Relaxed structures from a DFT study of a free-standing 1.1 nm thick (100) film of CoSi (P213); 20 atomic layers, both faces Co/Si-terminated and cut 0.87 Å above the next Co/Si layer, with 5.2 H atoms/nm² adsorbed in an ordered layer on the top face

They can include metastable forms, forms that only their symmetry keeps from distorting, and reference structures, such as a clean host or a free molecule. Many lattices were held, and may come from another functional.

A film (10 Co, 1 H and 10 Si atoms), relaxed in PBEsol:
21
Lattice="4.3833 0 0 0 4.3833 0 0 0 24.7" pbc="T T F"
Co 0.676 0.631 7.631
Si 1.475 2.811 7.594
Si 2.876 0.685 8.229
Co 3.705 2.844 8.42
Si 0.685 1.521 9.732
Co 1.562 3.749 9.715
Si 3.702 3.728 10.537
Co 2.825 1.576 10.592
Co 0.641 0.667 11.888
Si 1.509 2.903 11.932
Si 2.881 0.715 12.736
Co 3.75 2.862 12.783
Si 0.681 1.544 14.14
Co 1.558 3.776 14.072
Si 3.71 3.728 14.926
Co 2.818 1.564 14.953
Co 0.681 0.666 16.283
Si 1.576 2.94 16.415
Co 3.758 2.826 17.03
Si 2.899 0.62 17.095
H 0.509 1.738 17.551

A film (10 Co, 1 H and 10 Si atoms), relaxed in PBEsol:
21
Lattice="4.3833 0 0 0 4.3833 0 0 0 24.7" pbc="T T F"
Co 0.691 0.615 7.647
Si 1.49 2.795 7.609
Si 2.89 0.667 8.242
Co 3.721 2.824 8.435
Si 0.705 1.5 9.748
Co 1.583 3.727 9.732
Co 2.847 1.55 10.609
Si 3.724 3.702 10.553
Co 0.667 0.635 11.902
Si 1.534 2.872 11.95
Si 2.908 0.674 12.755
Co 3.776 2.822 12.804
Co 1.583 3.736 14.099
Si 0.717 1.505 14.152
Co 2.86 1.498 14.977
Si 3.722 3.668 14.951
Co 0.693 0.602 16.304
Si 1.557 2.83 16.44
Co 3.734 2.791 17.024
Si 2.936 0.582 17.141
H 1.233 0.67 17.751

A film (10 Co, 1 H and 10 Si atoms), relaxed in PBEsol:
21
Lattice="4.3833 0 0 0 4.3833 0 0 0 24.7" pbc="T T F"
Co 0.695 0.625 7.632
Si 1.494 2.804 7.593
Si 2.895 0.679 8.226
Co 3.726 2.837 8.418
Si 0.709 1.517 9.732
Co 1.587 3.744 9.714
Si 3.729 3.723 10.535
Co 2.85 1.571 10.591
Co 0.675 0.658 11.887
Si 1.54 2.897 11.934
Si 2.913 0.702 12.733
Co 3.779 2.853 12.781
Si 0.724 1.535 14.133
Co 1.592 3.762 14.084
Co 2.874 1.554 14.944
Si 3.735 3.72 14.926
Co 0.698 0.641 16.286
Si 1.589 2.851 16.437
Co 3.781 2.884 17.048
Si 2.905 0.674 17.098
H 0.351 4.054 17.647

A film (10 Co, 1 H and 10 Si atoms), relaxed in PBEsol:
21
Lattice="4.3833 0 0 0 4.3833 0 0 0 24.7" pbc="T T F"
Co 0.666 0.556 7.648
Si 1.465 2.735 7.613
Si 2.866 0.611 8.247
Co 3.696 2.769 8.437
Co 1.553 3.673 9.731
Si 0.673 1.445 9.751
Co 2.813 1.5 10.608
Si 3.692 3.65 10.559
Co 0.631 0.59 11.9
Si 1.497 2.824 11.952
Si 2.873 0.635 12.761
Co 3.739 2.777 12.806
Co 1.555 3.691 14.088
Si 0.678 1.455 14.155
Co 2.82 1.483 14.995
Si 3.686 3.634 14.965
Co 0.67 0.575 16.264
Si 1.489 2.815 16.424
Co 3.683 2.76 17.139
Si 2.919 0.563 17.167
H 3.002 1.894 18.304

A film (10 Co, 1 H and 10 Si atoms), relaxed in r2SCAN:
21
Lattice="4.3833 0 0 0 4.3833 0 0 0 24.7" pbc="T T F"
Co 0.667 0.55 7.649
Si 1.472 2.729 7.621
Si 2.866 0.61 8.247
Co 3.699 2.767 8.443
Co 1.552 3.674 9.731
Si 0.673 1.445 9.751
Co 2.811 1.503 10.609
Si 3.691 3.653 10.563
Co 0.631 0.591 11.9
Si 1.498 2.824 11.953
Si 2.872 0.636 12.762
Co 3.737 2.78 12.806
Si 0.677 1.462 14.149
Co 1.556 3.696 14.086
Co 2.82 1.488 14.993
Si 3.687 3.639 14.965
Co 0.664 0.586 16.256
Si 1.483 2.826 16.413
Co 3.675 2.761 17.143
Si 2.911 0.565 17.167
H 3.026 1.852 18.305

A film (10 Co, 1 H and 10 Si atoms, net moment 3.2 μB), relaxed in r2SCAN:
21
Lattice="4.3833 0 0 0 4.3833 0 0 0 24.7" pbc="T T F"
Co 0.645 0.536 7.611
Si 1.476 2.736 7.585
Si 2.84 0.607 8.187
Co 3.704 2.753 8.466
Si 0.675 1.452 9.742
Co 1.566 3.693 9.729
Co 2.797 1.52 10.619
Si 3.697 3.663 10.558
Co 0.64 0.598 11.892
Si 1.501 2.836 11.961
Si 2.882 0.648 12.764
Co 3.743 2.787 12.809
Co 1.57 3.716 14.091
Si 0.684 1.476 14.154
Co 2.822 1.514 15.029
Si 3.702 3.647 14.955
Co 0.647 0.571 16.252
Si 1.499 2.835 16.445
Si 2.867 0.552 17.151
Co 3.714 2.756 17.196
H 2.994 1.736 18.312

A film (10 Co, 1 H and 10 Si atoms), relaxed in PBEsol:
21
Lattice="4.3833 0 0 0 4.3833 0 0 0 24.7" pbc="T T F"
Co 0.697 0.671 7.619
Si 1.496 2.85 7.583
Si 2.897 0.725 8.217
Co 3.727 2.883 8.408
Si 0.706 1.559 9.72
Co 1.586 3.787 9.703
Si 3.724 3.764 10.528
Co 2.845 1.615 10.579
Co 0.663 0.702 11.868
Si 1.531 2.939 11.924
Si 2.91 0.75 12.726
Co 3.775 2.891 12.781
Si 0.714 1.573 14.131
Co 1.602 3.816 14.059
Si 3.725 3.736 14.945
Co 2.85 1.591 14.963
Co 0.71 0.667 16.232
Si 1.516 2.886 16.495
Si 2.962 0.615 17.127
Co 3.704 2.783 17.086
H 3.789 3.117 18.535

A film (10 Co, 1 H and 10 Si atoms), relaxed in r2SCAN:
21
Lattice="4.3833 0 0 0 4.3833 0 0 0 24.7" pbc="T T F"
Co 0.701 0.668 7.619
Si 1.505 2.848 7.59
Si 2.899 0.728 8.215
Co 3.732 2.885 8.413
Si 0.706 1.564 9.719
Co 1.585 3.793 9.702
Si 3.724 3.771 10.531
Co 2.843 1.622 10.579
Co 0.659 0.708 11.868
Si 1.526 2.942 11.923
Si 2.903 0.753 12.724
Co 3.768 2.896 12.78
Si 0.705 1.58 14.125
Co 1.596 3.823 14.057
Si 3.715 3.739 14.946
Co 2.84 1.598 14.962
Co 0.693 0.667 16.219
Si 1.51 2.889 16.508
Si 2.942 0.617 17.117
Co 3.697 2.779 17.093
H 3.879 3.048 18.537

A film (10 Co, 1 H and 10 Si atoms, net moment 0.7 μB), relaxed in r2SCAN:
21
Lattice="4.3833 0 0 0 4.3833 0 0 0 24.7" pbc="T T F"
Si 1.5 2.839 7.546
Co 0.67 0.638 7.571
Si 2.867 0.706 8.168
Co 3.727 2.855 8.415
Si 0.698 1.561 9.707
Co 1.572 3.792 9.686
Si 3.71 3.775 10.504
Co 2.827 1.632 10.588
Co 0.633 0.695 11.868
Si 1.512 2.94 11.913
Si 2.889 0.766 12.729
Co 3.759 2.904 12.808
Co 1.591 3.832 14.039
Si 0.687 1.582 14.139
Co 2.806 1.631 14.962
Si 3.701 3.756 14.972
Co 0.704 0.664 16.217
Si 1.528 2.89 16.631
Si 2.956 0.65 17.141
Co 3.719 2.807 17.1
H 4.07 3.005 18.523
